Relaxed crystal structures

Ba2PdMoTe4 (P42/mcm), relaxed in r2SCAN:
{"group": "P4_2/mcm", "cell": {"a": 6.366, "c": 13.022}, "sites": [["Ba", "4i", 0.2441, 0.2441, 0], ["Pd", "2b", 0, 0, 0.25], ["Mo", "2d", 0.5, 0.5, 0.25], ["Te", "8o", 0.254, 0.254, 0.3571]]}

Ba2PdMoTe4 (P-1), relaxed in r2SCAN:
{"group": "P-1", "cell": {"a": 7.029, "b": 7.082, "c": 33.429, "alpha": 93.63, "beta": 96.88, "gamma": 90}, "sites": [["Mo", "2i", 0.2534, 0.0709, -0.0082], ["Mo", "2i", -0.0521, 0.2552, 0.0146], ["Mo", "2i", 0.0912, -0.0349, 0.0557], ["Te", "2i", 0.3069, 0.2893, 0.0623], ["Te", "2i", -0.1086, -0.3723, 0.0518], ["Te", "2i", -0.2383, 0.1554, 0.0765], ["Te", "2i", 0.3998, -0.2363, 0.0346], ["Te", "2i", 0.1136, -0.0387, 0.1499], ["Te", "2i", -0.3906, 0.482, 0.1647], ["Ba", "2i", 0.103, 0.4653, 0.1531], ["Ba", "2i", -0.3938, -0.0325, 0.1599], ["Ba", "2i", 0.1695, 0.004, 0.2631], ["Ba", "2i", -0.3306, 0.5048, 0.2655], ["Te", "2i", 0.1671, 0.5034, 0.2619], ["Te", "2i", -0.3291, 0.0052, 0.2655], ["Te", "2i", 0.229, 0.0367, 0.3675], ["Te", "2i", -0.2723, 0.5335, 0.3711], ["Ba", "2i", 0.2274, 0.5385, 0.3676], ["Ba", "2i", -0.267, 0.0377, 0.3727], ["Te", "2i", 0.1941, 0.4676, 0.4715], ["Te", "2i", -0.3023, -0.0551, 0.476], ["Pd", "2i", 0.9535, 0.2007, 0.504], ["Pd", "2i", 0.5389, 0.2917, 0.4927], ["Pd", "2i", -0.2105, 0.5411, 0.4513]]}

Ba2PdMoTe4 (P21/m), relaxed in r2SCAN:
{"group": "P2_1/m", "cell": {"a": 9.907, "b": 4.807, "c": 34.495, "beta": 81.55}, "sites": [["Mo", "2e", 0.0572, 0.25, 0.0394], ["Mo", "2e", -0.152, 0.25, -0.0006], ["Mo", "2e", 0.1002, 0.25, -0.0371], ["Te", "2e", 0.3387, 0.25, -0.0005], ["Te", "2e", -0.2025, 0.25, 0.0804], ["Te", "2e", -0.1179, 0.25, -0.0827], ["Te", "2e", 0.4868, 0.75, 0.1094], ["Pd", "2e", 0.3752, 0.75, 0.0443], ["Ba", "2e", 0.0515, 0.25, 0.1688], ["Ba", "2e", 0.5699, 0.25, 0.1767], ["Te", "2e", 0.8114, 0.75, 0.1816], ["Te", "2e", 0.3026, 0.75, 0.1798], ["Te", "2e", 0.03, 0.25, 0.2756], ["Te", "2e", 0.5193, 0.25, 0.2832], ["Ba", "2e", 0.7712, 0.75, 0.2814], ["Ba", "2e", 0.2746, 0.75, 0.2844], ["Ba", "2e", -0.0329, 0.25, 0.3791], ["Ba", "2e", 0.4724, 0.25, 0.3903], ["Te", "2e", 0.7229, 0.75, 0.3836], ["Te", "2e", 0.2208, 0.75, 0.3869], ["Te", "2e", 0.0663, 0.25, 0.4733], ["Te", "2e", 0.6073, 0.25, 0.4856], ["Pd", "2e", 0.1762, 0.75, 0.4736], ["Pd", "2e", 0.6741, 0.75, 0.5081]]}

Ba2PdMoTe4 (P1), relaxed in r2SCAN:
{"group": "P1", "cell": {"a": 7.062, "b": 7.108, "c": 33.093, "alpha": 93.25, "beta": 92.95, "gamma": 90.48}, "sites": [["Mo", "1a", 0.255, 0.073, -0.0082], ["Mo", "1a", -0.0591, 0.2439, 0.017], ["Mo", "1a", 0.0811, -0.0441, 0.057], ["Mo", "1a", -0.254, -0.0776, 0.01], ["Mo", "1a", 0.0517, -0.2614, -0.015], ["Mo", "1a", -0.0774, 0.0365, -0.0537], ["Te", "1a", 0.2854, 0.2833, 0.063], ["Te", "1a", -0.1105, -0.3842, 0.054], ["Te", "1a", -0.2467, 0.1107, 0.0844], ["Te", "1a", 0.3892, -0.2433, 0.0324], ["Te", "1a", -0.2902, -0.2901, -0.0615], ["Te", "1a", 0.1195, 0.3712, -0.0503], ["Te", "1a", 0.2583, -0.1554, -0.0759], ["Te", "1a", -0.3896, 0.232, -0.0311], ["Te", "1a", 0.213, -0.0536, 0.1391], ["Te", "1a", 0.6469, 0.5342, 0.1541], ["Pd", "1a", 0.2988, 0.6206, 0.162], ["Pd", "1a", 0.4194, 0.2619, 0.1828], ["Pd", "1a", 0.0375, 0.1419, 0.1912], ["Pd", "1a", 0.5818, 0.8975, 0.1461], ["Pd", "1a", -0.0738, 0.7607, 0.1848], ["Te", "1a", 0.1234, 0.4787, 0.2177], ["Te", "1a", 0.7076, 0.0566, 0.2148], ["Pd", "1a", 0.7561, 0.4305, 0.2265], ["Te", "1a", 0.3328, -0.1248, 0.3116], ["Te", "1a", 0.8234, 0.3832, 0.31], ["Ba", "1a", 0.8345, -0.1284, 0.3098], ["Ba", "1a", 0.335, 0.3704, 0.311], ["Ba", "1a", 0.356, -0.0954, 0.4163], ["Ba", "1a", 0.8546, 0.4071, 0.4173], ["Te", "1a", 0.856, -0.0925, 0.417], ["Te", "1a", 0.3539, 0.405, 0.4169], ["Te", "1a", 0.3811, -0.0653, 0.5241], ["Te", "1a", 0.8803, 0.4356, 0.524], ["Ba", "1a", 0.881, -0.0645, 0.5239], ["Ba", "1a", 0.3803, 0.4345, 0.5233], ["Ba", "1a", 0.4068, -0.037, 0.6304], ["Ba", "1a", 0.9068, 0.4641, 0.6314], ["Te", "1a", 0.9072, -0.0357, 0.6322], ["Te", "1a", 0.4062, 0.4625, 0.6293], ["Te", "1a", 0.4332, -0.009, 0.7374], ["Te", "1a", 0.9333, 0.4938, 0.7394], ["Ba", "1a", 0.9337, -0.0065, 0.7386], ["Ba", "1a", 0.4325, 0.4914, 0.7357], ["Te", "1a", 0.9535, 0.0323, 0.8519], ["Te", "1a", 0.4562, 0.5101, 0.8374], ["Ba", "1a", 0.959, 0.5277, 0.8484], ["Ba", "1a", 0.4656, 0.0262, 0.8428]]}

Ba2PdMoTe4 (P1), no spin, relaxed in r2SCAN:
{"group": "P1", "cell": {"a": 7.059, "b": 7.101, "c": 33.275, "alpha": 91.76, "beta": 94.28, "gamma": 90.4}, "sites": [["Mo", "1a", 0.255, 0.072, -0.0083], ["Mo", "1a", -0.0537, 0.2514, 0.0144], ["Mo", "1a", 0.0787, -0.0442, 0.0555], ["Mo", "1a", -0.2539, -0.0738, 0.0082], ["Mo", "1a", 0.0548, -0.2534, -0.0147], ["Mo", "1a", -0.078, 0.0421, -0.0557], ["Te", "1a", 0.2935, 0.2792, 0.0621], ["Te", "1a", -0.1203, -0.3815, 0.0515], ["Te", "1a", -0.2525, 0.143, 0.0762], ["Te", "1a", 0.3911, -0.2404, 0.0345], ["Te", "1a", -0.2933, -0.2812, -0.0621], ["Te", "1a", 0.1218, 0.3797, -0.0517], ["Te", "1a", 0.2539, -0.1433, -0.0765], ["Te", "1a", -0.3899, 0.2385, -0.0347], ["Te", "1a", 0.0776, -0.0655, 0.1496], ["Te", "1a", 0.5707, 0.4514, 0.1637], ["Ba", "1a", 0.0672, 0.4375, 0.1534], ["Ba", "1a", 0.566, -0.0647, 0.1572], ["Te", "1a", -0.0805, 0.0605, -0.1492], ["Te", "1a", -0.5734, -0.4572, -0.1649], ["Ba", "1a", -0.0689, -0.4429, -0.1522], ["Ba", "1a", -0.5705, 0.0567, -0.1598], ["Ba", "1a", 0.1083, -0.0415, 0.2609], ["Ba", "1a", 0.608, 0.4576, 0.2654], ["Te", "1a", 0.6094, -0.0417, 0.2617], ["Te", "1a", 0.1068, 0.4589, 0.2621], ["Ba", "1a", -0.1103, 0.0347, -0.2616], ["Ba", "1a", -0.6103, -0.4652, -0.2659], ["Te", "1a", -0.6118, 0.0346, -0.2651], ["Te", "1a", -0.1082, -0.4644, -0.2597], ["Te", "1a", 0.1497, -0.0213, 0.368], ["Te", "1a", 0.6444, 0.4731, 0.3703], ["Ba", "1a", 0.6403, -0.0334, 0.3659], ["Ba", "1a", 0.1429, 0.4711, 0.3695], ["Te", "1a", -0.1466, 0.0182, -0.3653], ["Te", "1a", -0.6533, -0.4772, -0.3739], ["Ba", "1a", -0.6484, 0.0157, -0.372], ["Ba", "1a", -0.1463, -0.4867, -0.3643], ["Te", "1a", -0.1757, 0.0974, 0.4615], ["Te", "1a", 0.2485, 0.6677, 0.4707], ["Pd", "1a", -0.0873, 0.7705, 0.4858], ["Pd", "1a", 0.0157, 0.3935, 0.4964], ["Pd", "1a", -0.3643, 0.2775, 0.5113], ["Pd", "1a", 0.1871, 0.0332, 0.4524], ["Pd", "1a", -0.4674, 0.8953, 0.4995], ["Te", "1a", -0.2787, 0.6116, 0.5362], ["Te", "1a", 0.2987, 0.1742, 0.5243], ["Pd", "1a", 0.3565, 0.5482, 0.5427]]}

Ba2PdMoTe4 (P-1), relaxed in r2SCAN:
{"group": "P-1", "cell": {"a": 7.126, "b": 7.173, "c": 32.698, "alpha": 86.95, "beta": 95.12, "gamma": 91.49}, "sites": [["Mo", "2i", 0.2534, 0.083, -0.009], ["Mo", "2i", -0.0569, 0.2343, 0.0214], ["Mo", "2i", 0.0918, -0.0835, 0.0542], ["Te", "2i", 0.2884, 0.2589, 0.0651], ["Te", "2i", -0.1113, -0.4074, 0.0479], ["Te", "2i", -0.2207, 0.0544, 0.0871], ["Te", "2i", 0.3917, -0.2546, 0.0272], ["Te", "2i", 0.2321, -0.1164, 0.1356], ["Te", "2i", 0.6522, 0.5131, 0.1308], ["Pd", "2i", 0.6039, -0.145, 0.1469], ["Pd", "2i", 0.3284, 0.5504, 0.1622], ["Pd", "2i", 0.4396, 0.1961, 0.144], ["Te", "2i", 0.6292, 0.069, 0.2197], ["Te", "2i", 0.1491, 0.5544, 0.2328], ["Ba", "2i", 0.1341, 0.0719, 0.2259], ["Ba", "2i", 0.6556, 0.5608, 0.2341], ["Te", "2i", 0.1805, 0.0373, 0.3361], ["Te", "2i", 0.6893, 0.5387, 0.3404], ["Ba", "2i", 0.6803, 0.0394, 0.3365], ["Ba", "2i", 0.1885, 0.5378, 0.3381], ["Ba", "2i", 0.2273, 0.0124, 0.4454], ["Ba", "2i", 0.7291, 0.5127, 0.4468], ["Te", "2i", 0.727, 0.0132, 0.4451], ["Te", "2i", 0.229, 0.512, 0.446]]}

Ba2PdMoTe4 (P63/m), relaxed in r2SCAN:
{"group": "P6_3/m", "cell": {"a": 20.3, "c": 4.739}, "sites": [["Mo", "6h", 0.0714, 0.0777, 0.25], ["Te", "6h", 0.1669, 0.0144, 0.25], ["Ba", "6h", 0.3249, 0.2286, 0.25], ["Te", "6h", 0.3731, 0.1332, 0.75], ["Te", "6h", 0.4403, 0.3591, 0.75], ["Ba", "6h", 0.483, 0.1028, 0.25], ["Te", "6h", 0.5951, 0.2164, 0.75], ["Pd", "6h", 0.5041, 0.2713, 0.75]]}

Ba2PdMoTe4 (P1), relaxed in r2SCAN:
{"group": "P1", "cell": {"a": 7.084, "b": 7.02, "c": 54.206, "alpha": 89.57, "beta": 90.44, "gamma": 90.47}, "sites": [["Mo", "1a", 0.257, 0.076, -0.005], ["Mo", "1a", -0.0612, 0.2406, 0.0102], ["Mo", "1a", 0.0705, -0.0637, 0.0344], ["Mo", "1a", -0.2559, -0.0822, 0.0063], ["Mo", "1a", 0.054, -0.2582, -0.0095], ["Mo", "1a", -0.0683, 0.0532, -0.0327], ["Te", "1a", 0.2706, 0.2683, 0.0384], ["Te", "1a", -0.1233, -0.4016, 0.0328], ["Te", "1a", -0.2614, 0.0837, 0.0521], ["Te", "1a", 0.3821, -0.2568, 0.0192], ["Te", "1a", -0.2789, -0.2729, -0.0375], ["Te", "1a", 0.1305, 0.3874, -0.0309], ["Te", "1a", 0.2736, -0.13, -0.0464], ["Te", "1a", -0.383, 0.2444, -0.0186], ["Te", "1a", 0.2017, -0.0973, 0.0836], ["Te", "1a", 0.6522, 0.4919, 0.0934], ["Pd", "1a", 0.2914, 0.5665, 0.0974], ["Pd", "1a", 0.4311, 0.2337, 0.1196], ["Pd", "1a", 0.0608, 0.0948, 0.119], ["Pd", "1a", 0.5734, 0.8621, 0.0892], ["Pd", "1a", -0.0719, 0.7127, 0.1122], ["Te", "1a", 0.1469, 0.4342, 0.1371], ["Te", "1a", 0.7045, -0.0018, 0.1316], ["Pd", "1a", 0.7871, 0.3626, 0.1367], ["Pd", "1a", 0.2084, 0.8145, 0.1494], ["Pd", "1a", 0.4591, 0.0794, 0.1693], ["Pd", "1a", 0.9486, 0.0878, 0.1693], ["Pd", "1a", 0.547, 0.6649, 0.1385], ["Te", "1a", -0.0431, 0.7218, 0.1856], ["Te", "1a", 0.4544, 0.702, 0.1894], ["Te", "1a", 0.2041, 0.2305, 0.1997], ["Te", "1a", 0.7074, 0.2362, 0.2], ["Mo", "1a", -0.0458, -0.0337, 0.2242], ["Mo", "1a", 0.4526, -0.021, 0.2234], ["Mo", "1a", 0.1753, 0.6073, 0.2227], ["Mo", "1a", 0.7398, 0.6101, 0.2231], ["Te", "1a", 0.2079, 0.8668, 0.259], ["Te", "1a", 0.7025, 0.8703, 0.2591], ["Te", "1a", -0.0426, 0.3636, 0.2507], ["Te", "1a", 0.458, 0.3864, 0.2482], ["Ba", "1a", 0.9561, 0.1034, 0.3183], ["Ba", "1a", 0.4562, 0.6013, 0.3184], ["Te", "1a", 0.4561, 0.105, 0.32], ["Te", "1a", 0.9561, 0.6022, 0.3191], ["Te", "1a", 0.9599, 0.0991, 0.3833], ["Te", "1a", 0.46, 0.5993, 0.3833], ["Ba", "1a", 0.4599, 0.0992, 0.3836], ["Ba", "1a", 0.96, 0.5992, 0.3834], ["Ba", "1a", 0.9637, 0.0954, 0.4485], ["Ba", "1a", 0.4637, 0.5955, 0.4485], ["Te", "1a", 0.4637, 0.0955, 0.449], ["Te", "1a", 0.9637, 0.5954, 0.4488], ["Te", "1a", 0.9675, 0.0916, 0.514], ["Te", "1a", 0.4675, 0.5917, 0.5139], ["Ba", "1a", 0.4675, 0.0917, 0.5138], ["Ba", "1a", 0.9675, 0.5916, 0.5138], ["Ba", "1a", 0.9713, 0.0878, 0.579], ["Ba", "1a", 0.4713, 0.5879, 0.5788], ["Te", "1a", 0.4713, 0.0878, 0.5792], ["Te", "1a", 0.9713, 0.5878, 0.5792], ["Te", "1a", 0.9751, 0.084, 0.6446], ["Te", "1a", 0.4751, 0.584, 0.6441], ["Ba", "1a", 0.4751, 0.084, 0.6441], ["Ba", "1a", 0.9751, 0.5841, 0.6442], ["Ba", "1a", 0.9789, 0.0803, 0.7096], ["Ba", "1a", 0.4789, 0.5802, 0.709], ["Te", "1a", 0.4789, 0.0801, 0.7094], ["Te", "1a", 0.9789, 0.5803, 0.7098], ["Te", "1a", 0.9828, 0.0767, 0.7756], ["Te", "1a", 0.4826, 0.5762, 0.7737], ["Ba", "1a", 0.4827, 0.0763, 0.7743], ["Ba", "1a", 0.9827, 0.5767, 0.7749], ["Ba", "1a", 0.987, 0.0739, 0.8403], ["Ba", "1a", 0.4866, 0.5728, 0.8385], ["Te", "1a", 0.4867, 0.0721, 0.8396], ["Te", "1a", 0.9867, 0.5739, 0.841], ["Te", "1a", 0.9824, 0.0786, 0.9097], ["Te", "1a", 0.4893, 0.5622, 0.9005], ["Ba", "1a", 0.4972, 0.0738, 0.9038], ["Ba", "1a", 0.9897, 0.5756, 0.9074]]}

Ba2PdMoTe4 (P-1), relaxed in r2SCAN:
{"group": "P-1", "cell": {"a": 7.068, "b": 7.091, "c": 32.091, "alpha": 88.39, "beta": 87.98, "gamma": 87.13}, "sites": [["Ba", "2i", 0.0167, 0.0581, 0.1519], ["Ba", "2i", 0.2321, 0.7374, 0.6094], ["Ba", "2i", 0.2338, 0.2272, 0.7222], ["Ba", "2i", 0.251, 0.2505, 0.4996], ["Ba", "2i", 0.2645, 0.7636, 0.3914], ["Ba", "2i", 0.2948, 0.2806, 0.275], ["Pd", "2i", 0.0783, 0.3874, 0.8884], ["Pd", "2i", 0.2927, 0.6252, 0.7953], ["Pd", "2i", 0.3845, 0.745, 0.2046], ["Mo", "2i", 0.2425, 0.5814, 0.0089], ["Mo", "2i", 0.4453, 0.4514, 0.9418], ["Mo", "2i", 0.4429, 0.2521, 0.0158], ["Te", "2i", 0.0342, 0.5819, 0.1896], ["Te", "2i", 0.1234, 0.2612, 0.969], ["Te", "2i", 0.2053, 0.7345, 0.7169], ["Te", "2i", 0.2305, 0.3864, 0.0852], ["Te", "2i", 0.2355, 0.2378, 0.6103], ["Te", "2i", 0.2385, 0.7856, 0.9361], ["Te", "2i", 0.249, 0.7503, 0.5004], ["Te", "2i", 0.2689, 0.7808, 0.2849], ["Te", "2i", 0.269, 0.2641, 0.3886], ["Te", "2i", 0.353, 0.891, 0.0545], ["Te", "2i", 0.4153, 0.4085, 0.8552], ["Te", "2i", 0.4863, 0.9174, 0.8196]]}
